Relaxed surfaces of DyTaO4 (P2/c)

Miller indices refer to the conventional cell with roughly a = 5.1 Å, b = 5.5 Å, c = 5.3 Å, beta = 96.5°. A slab's termination, or an adsorbate's site, needn't be the most stable one. Unless it was free, the lattice is the bulk crystal's, which may come from another functional.

A (11-1) slab (8 Dy, 32 O and 8 Ta atoms), relaxed in r2SCAN:
48
Lattice="6.9346 0 0 -3.3229 6.6825 0 0 0 26.9605" pbc="T T F"
O -1.172 2.882 7.579
O 1.163 0.102 7.879
O 2.672 2.502 7.993
O 0.654 6.335 8.312
Dy 6.069 0.5 8.707
Ta 4.439 3.537 8.699
O 3.024 4.917 8.687
Ta 2.535 0.79 8.835
Dy 0.918 4.016 8.78
O -1.172 4.475 9.668
O 0.765 1.917 9.789
O 4.391 1.953 9.755
O 2.45 0.35 10.792
O 6.019 0.164 10.961
O 1.228 4.49 10.991
O 3.929 4.006 11.649
Ta 0.755 1.402 11.691
Dy -0.892 4.929 11.846
Dy 4.219 1.686 11.979
O -0.612 2.599 12.122
Ta 2.584 5.219 12.07
O 2.126 2.169 12.721
O -2.665 6.414 12.785
O 0.847 6.275 12.961
O 2.476 4.753 14
O 4.52 2.176 14.24
O -0.946 4.614 14.176
O 0.323 1.747 14.838
Ta 0.739 5.809 14.891
Dy 2.426 2.659 14.981
Dy -2.72 6.099 15.114
O 2.717 0.339 15.311
Ta -1.044 2.944 15.269
O 0.627 4.182 15.999
O 2.095 6.538 15.969
O 4.196 3.995 16.169
O -1.054 2.429 17.171
O 2.255 2.393 17.206
O -2.439 6.553 17.293
Ta 4.111 3.556 18.126
Dy 5.728 0.329 18.18
Ta 2.207 0.809 18.261
Dy 0.576 3.846 18.254
O 0.299 6.111 18.274
O 2.669 4.692 18.648
O 3.974 1.843 18.967
O -1.451 4.244 19.082
O 0.883 1.464 19.382

A (010) slab (4 Dy, 16 O and 4 Ta atoms), relaxed in r2SCAN:
24
Lattice="5.1098 0 0 -0.6002 5.2681 0 0 0 25.3235" pbc="T T F"
O 1.43 0.227 7.661
O 3.379 2.407 7.661
Dy -0.45 3.951 8.604
Ta 2.405 1.317 8.769
O 3.774 0.069 9.508
O 1.036 2.565 9.508
O 3.429 2.682 10.325
O 0.781 5.22 10.325
Ta 2.105 3.951 11.012
Dy -0.15 1.317 11.365
O 0.931 3.122 12.189
O 3.278 4.78 12.189
O 1.231 0.488 13.135
O 3.578 2.146 13.135
Dy -0.45 3.951 13.959
Ta 2.405 1.317 14.312
O 3.729 0.048 14.998
O 1.081 2.586 14.998
O 3.474 2.704 15.816
O 0.736 5.199 15.816
Ta 2.105 3.951 16.554
Dy -0.15 1.317 16.72
O 1.13 2.861 17.662
O 3.079 5.041 17.662

A (001) slab (4 Dy, 16 O and 4 Ta atoms), relaxed in r2SCAN:
24
Lattice="5.1098 0 0 0 5.4394 0 0 0 25.7755" pbc="T T F"
O 3.797 2.732 7.884
O 1.791 5.122 8.029
Dy 0.31 1.291 8.927
Ta 2.885 3.936 8.923
O 4.207 5.085 9.676
O 1.538 2.952 9.959
O 4.004 2.478 10.499
O 1.547 0.371 10.693
Ta 2.687 1.591 11.566
Dy 0.136 4.147 11.55
O 3.849 0.385 12.4
O 1.354 2.443 12.686
O 3.755 2.997 13.089
O 1.261 5.055 13.375
Dy 4.974 1.293 14.225
Ta 2.423 3.848 14.21
O 3.562 5.068 15.083
O 1.106 2.962 15.276
O 3.571 2.488 15.816
O 0.903 0.355 16.1
Dy 4.799 4.149 16.849
Ta 2.225 1.504 16.852
O 3.318 0.318 17.746
O 1.313 2.707 17.892

A (111) slab (8 Dy, 32 O and 8 Ta atoms), relaxed in r2SCAN:
48
Lattice="7.4631 0 0 3.5536 6.7136 0 0 0 27.4244" pbc="T T F"
O 5.623 0.709 7.631
O 9.244 4.212 8.631
O 6.093 4.813 8.688
O 7.92 1.778 8.958
Ta 7.588 3.686 9.231
Ta 6.096 0.659 9.305
Dy 3.979 3.895 9.399
Dy 2.211 0.314 9.482
O 3.682 6.024 9.794
O 5.708 2.49 9.933
O 4.405 0.001 10.009
O 2.687 2.389 10.543
O 7.662 4.058 11.045
O 5.651 6.555 11.578
O 4.351 4.096 11.666
O 6.436 0.503 11.77
Ta 3.934 5.994 12.166
Dy 7.912 6.085 12.17
Dy 6.218 2.747 12.267
Ta 2.648 2.832 12.372
O 4.094 1.587 12.827
O 9.749 4.742 12.804
O 8.438 2.207 12.908
O 6.512 4.755 13.458
O 4.093 6.363 13.967
O 6.078 2.198 14.516
O 2.958 2.818 14.597
O 8.32 6.376 14.62
Ta 4.404 1.573 15.052
Dy 8.298 1.658 15.158
Dy 2.694 5.034 15.254
Ta 6.671 5.124 15.258
O 8.079 3.902 15.655
O 2.701 0.309 15.758
O 4.954 4.563 15.847
O 6.854 0.347 16.379
O 4.365 2.015 16.882
O 2.647 4.404 17.416
O 1.344 1.915 17.491
O 6.924 5.095 17.63
Dy 4.841 4.091 17.943
Dy 3.073 0.509 18.026
Ta 8.419 3.746 18.119
Ta 6.927 0.719 18.193
O 6.595 2.627 18.467
O 4.512 6.305 18.737
O 5.271 0.193 18.793
O 8.892 3.696 19.793

A (212) slab (14 Dy, 56 O and 14 Ta atoms), relaxed in r2SCAN:
84
Lattice="7.7689 0 0 3.7556 11.4173 0 0 0 26.7418" pbc="T T F"
O 5.021 10.86 6.834
O 10.117 9.415 7.723
O 6.375 0.667 7.976
O 4.725 6.684 8.002
O 7.351 8.724 7.95
Ta 3.743 10.737 8.045
Dy 8.247 10.832 7.978
O 8.986 5.917 8.57
Dy 2.744 7.499 8.715
O 3.17 0.997 8.808
Ta 6.023 7.814 8.836
O 4.618 9.022 9.223
O 6.965 3.669 9.257
O 2.743 3.739 9.456
O 0.522 0.074 9.719
Ta 8.673 4.451 9.659
Dy 4.868 4.685 9.726
O 6.403 6.357 9.961
O 8.82 10.882 10.071
Dy 6.784 1.568 10.262
Ta 2.884 1.826 10.396
O 3.33 6.257 10.529
O 4.721 2.48 10.715
O 1.05 2.55 10.797
O 10.282 8.715 10.844
O 6.884 8.782 10.783
O 8.436 5.197 11.336
Ta 8.559 9.537 11.312
Dy 4.75 10.061 11.321
O 2.577 0.286 11.516
O 5.257 4.861 11.902
O 7.055 0.005 12.121
Dy 6.779 6.647 12.114
Ta 2.891 6.999 12.197
O 4.685 7.757 12.426
O 8.824 7.733 12.531
O 6.72 2.619 12.641
O 3.103 2.662 12.67
Ta 4.894 3.326 12.943
O 8.277 10.339 12.943
Dy 8.812 3.634 12.991
O 2.626 5.428 13.176
O 5.143 10.12 13.566
Dy 2.97 0.498 13.751
Ta 6.889 0.805 13.798
O 7.261 5.21 13.799
O 0.911 1.469 14.072
O 5.063 1.512 14.101
O 6.714 7.816 14.211
O 3.084 7.792 14.316
Ta 4.878 8.55 14.545
O 4.727 4.126 14.62
Dy 8.759 8.901 14.628
O 10.281 10.688 14.84
O 1.437 3.846 15.226
Dy 3.019 5.487 15.42
Ta 6.979 6.012 15.43
O 7.102 10.351 15.406
O 2.963 1.582 15.945
O 5.256 6.834 15.898
O 7.061 1.652 16.027
O 8.654 6.767 15.959
O 4.439 9.292 16.213
Ta 1.129 2.306 16.346
Dy 4.998 2.564 16.48
O 6.718 4.667 16.671
O 9.135 9.192 16.78
O 3.491 4.058 17.023
Dy 10.669 10.864 17.016
Ta 6.865 11.098 17.083
O 1.27 0.392 17.286
O 4.817 0.462 17.485
O 3.151 6.527 17.518
O 8.612 3.135 17.934
Ta 9.515 7.735 17.906
Dy 5.025 8.05 18.027
O 6.552 9.632 18.172
Ta 4.026 4.812 18.697
O 3.044 8.865 18.739
O 5.407 3.464 18.766
Dy 7.291 4.717 18.764
O 8.187 6.825 18.791
O 5.421 6.134 19.019
O 2.748 4.688 19.908

A (211) slab (12 Dy, 48 O and 12 Ta atoms), relaxed in r2SCAN:
72
Lattice="7.5961 0 0 0.2096 9.4816 0 0 0 27.615" pbc="T T F"
O 5.924 5.023 7.337
O 4.248 8.779 7.625
O 7.282 9.02 7.62
Dy 5.903 7.037 7.776
O 3.704 2.377 8.435
O 7.511 2.509 8.687
Ta 3.758 0.506 8.918
Ta 7.429 0.624 9.008
Dy 5.598 3.806 8.958
O 7.504 6.792 9.178
O 1.862 0.78 9.382
O 4.737 6.076 9.468
O 5.507 0.812 9.647
Dy 1.902 3.224 9.65
O 2.091 5.411 10.124
O 3.822 8.589 10.548
O 7.129 4.404 10.664
Ta 3.491 6.627 10.725
O 7.744 9.273 10.692
O 3.919 3.504 10.928
Ta 0.22 6.242 10.869
O 1.251 2.419 11.598
O 1.738 7.299 11.685
O 6.451 7.187 11.772
Dy 1.752 0.084 11.907
Dy 5.916 9.41 11.938
O 6.052 2.146 12.115
O 4.056 6.158 12.396
O 3.659 1.118 12.62
Ta 7.494 3.362 12.559
Ta 4.207 2.981 12.672
O 0.396 5.257 12.853
O 0.008 0.179 13.323
O 5.668 4.054 13.553
O 2.922 3.95 13.66
Dy 2.233 6.217 13.835
Dy 5.976 6.332 13.78
O 5.287 8.6 13.954
O 2.541 8.496 14.062
O 0.395 2.889 14.291
O 0.218 7.293 14.762
Ta 3.793 0.088 14.943
O 4.34 1.95 14.995
Ta 0.715 9.188 15.056
O 4.153 6.392 15.219
O 1.948 0.922 15.5
Dy 6.248 2.984 15.708
Dy 2.293 3.14 15.677
O 1.758 5.363 15.843
O 6.471 5.251 15.93
O 6.749 0.649 16.017
Ta 0.394 6.308 16.746
O 4.29 9.046 16.687
O 0.465 3.277 16.922
Ta 4.718 5.923 16.89
O 1.08 8.146 16.951
O 4.387 3.961 17.067
O 6.118 7.139 17.491
O 2.492 2.256 17.968
Dy 6.308 9.326 17.965
O 3.472 6.474 18.147
O 6.138 2.289 18.233
O 0.706 5.758 18.437
Ta 0.571 2.445 18.607
Ta 4.242 2.562 18.697
Dy 2.612 8.744 18.657
O 0.489 0.559 18.928
O 4.296 0.692 19.18
Dy 2.307 5.512 19.839
O 0.927 3.53 19.995
O 3.962 3.77 19.99
O 2.285 7.526 20.278

A (112) slab (10 Dy, 40 O and 10 Ta atoms), relaxed in r2SCAN:
60
Lattice="7.4631 0 0 0.055 9.4837 0 0 0 27.6224" pbc="T T F"
O 6.368 8.028 7.544
Ta 6.246 8.426 9.241
O 6.488 0.762 9.333
O 2.609 5.755 9.25
O 5.72 5.197 9.447
Dy 2.417 8.127 9.366
O 2.414 0.871 9.642
O 4.481 8.002 9.898
O 0.324 7.357 9.978
Ta 4.051 4.803 10.128
Dy 0.471 5.101 10.199
O 4.358 2.9 10.463
O 2.118 3.76 10.964
Ta 2.642 1.852 11.166
Dy 6.156 1.707 11.288
O 2.229 8.248 11.5
O 6.454 8.848 11.591
O 6.652 3.99 11.746
O 4.071 5.702 11.737
O 0.933 1.483 11.958
O 4.081 0.8 12.072
Ta 0.498 7.872 12.218
Dy 4.414 7.965 12.242
O 0.88 5.912 12.287
O 6.301 6.86 13.247
O 2.926 2.513 13.444
Dy 2.704 4.795 13.377
Ta 6.648 4.908 13.388
O 6.069 1.883 13.588
O 2.958 7.068 13.82
O 0.651 8.803 13.802
O 4.948 4.504 14.034
Ta 4.369 1.479 14.234
Dy 0.85 1.592 14.246
O 0.627 3.874 14.178
O 4.771 9.01 14.375
O 2.673 0.475 15.336
Dy 6.657 7.906 15.38
Ta 3.111 7.999 15.404
O 6.936 5.587 15.551
O 2.62 4.904 15.664
O 6.945 0.685 15.885
O 4.365 2.397 15.877
O 4.617 7.022 16.032
O 1.38 7.623 16.122
Dy 4.86 4.68 16.335
Ta 0.912 4.535 16.456
O 1.435 2.627 16.659
O 6.658 3.487 17.159
Dy 3.082 1.286 17.423
Ta 6.966 1.584 17.495
O 3.284 8.513 17.645
O 6.59 7.869 17.725
O 1.139 5.515 17.981
O 5.297 1.19 18.176
O 4.528 5.625 18.289
Dy 1.192 7.744 18.257
O 0.945 0.632 18.372
Ta 4.825 7.444 18.382
O 4.703 7.842 20.079

A (311) slab (14 Dy, 56 O and 14 Ta atoms), relaxed in r2SCAN:
84
Lattice="7.5961 0 0 -3.6855 12.85 0 0 0 26.0368" pbc="T T F"
O -0.013 6.457 7.164
O 0.025 3.334 7.843
O 5.404 5 7.788
O 2.942 3.754 7.946
Ta -0.223 8.091 8.129
O -0.201 10.092 8.068
Ta -0.392 4.98 8.509
O 1.566 8.341 8.783
O -2.033 8.456 8.757
Dy 1.611 2.504 9.042
Ta 4.069 4.612 9.093
O 3.39 1.133 9.23
Dy -2.033 10.6 9.366
O 0.802 0.011 9.524
Dy 1.51 10.455 9.488
O -0.31 6.879 9.605
O 3.586 6.308 9.685
O 1.092 4.717 9.888
O 1.955 12.575 9.94
O 5.914 4.711 10.148
O -0.372 11.425 10.506
Dy 1.667 6.955 10.641
O 3.613 10.452 10.621
O 3.584 3.512 10.677
Ta 3.832 0.461 10.828
Ta 7.162 0.528 10.833
Dy 5.442 7.11 10.764
O 0.051 2.358 10.889
O 1.057 9.334 11.271
O -1.757 9.307 11.358
O 5.334 1.312 11.781
O 2.447 1.2 11.899
O 3.464 7.938 11.882
Dy 5.546 3.555 12.023
O -0.176 7.029 12.115
Dy 1.805 3.438 12.193
Ta 3.968 9.767 12.372
Ta -0.235 10.156 12.369
O 3.899 12.718 12.516
O 4.961 5.809 12.608
O 2.126 5.704 12.653
O 0.213 11.98 12.899
O -0.198 4.358 13.138
O 2.651 10.529 13.428
O -2.11 10.634 13.384
O 3.713 3.62 13.521
Ta 0.251 6.182 13.668
Ta 3.643 6.571 13.665
Dy 1.896 0.05 13.844
O 0.191 9.309 13.922
Dy 2.066 12.783 14.014
O 1.254 2.287 14.138
O 4.148 8.4 14.155
O 5.963 2.176 14.256
O 1.772 7.031 14.679
O -1.041 7.004 14.766
O 3.65 1.13 15.148
Ta -0.131 3.027 15.208
Ta 4.135 2.96 15.204
Dy 2.17 9.228 15.273
O 3.999 5.886 15.416
Dy -1.652 9.383 15.396
O -3.569 12.826 15.359
O 0.387 4.913 15.531
O 1.697 11.627 15.889
O 5.657 3.763 16.097
O -1.077 11.621 16.149
O 0.326 9.459 16.431
O 4.025 10.03 16.352
O 2.899 3.476 16.513
Dy -1.495 5.883 16.549
Dy 2.049 5.738 16.67
O 0.311 2.355 16.807
Ta 3.543 11.726 16.944
Dy 2.09 0.984 16.995
O 2.048 7.882 17.28
O -1.551 7.997 17.254
Ta 0.408 11.358 17.528
Ta 0.239 8.247 17.908
O 0.216 6.246 17.969
O -2.926 12.584 18.09
O 3.676 0.154 18.193
O 2.207 11.338 18.249
O 0.028 9.881 18.872
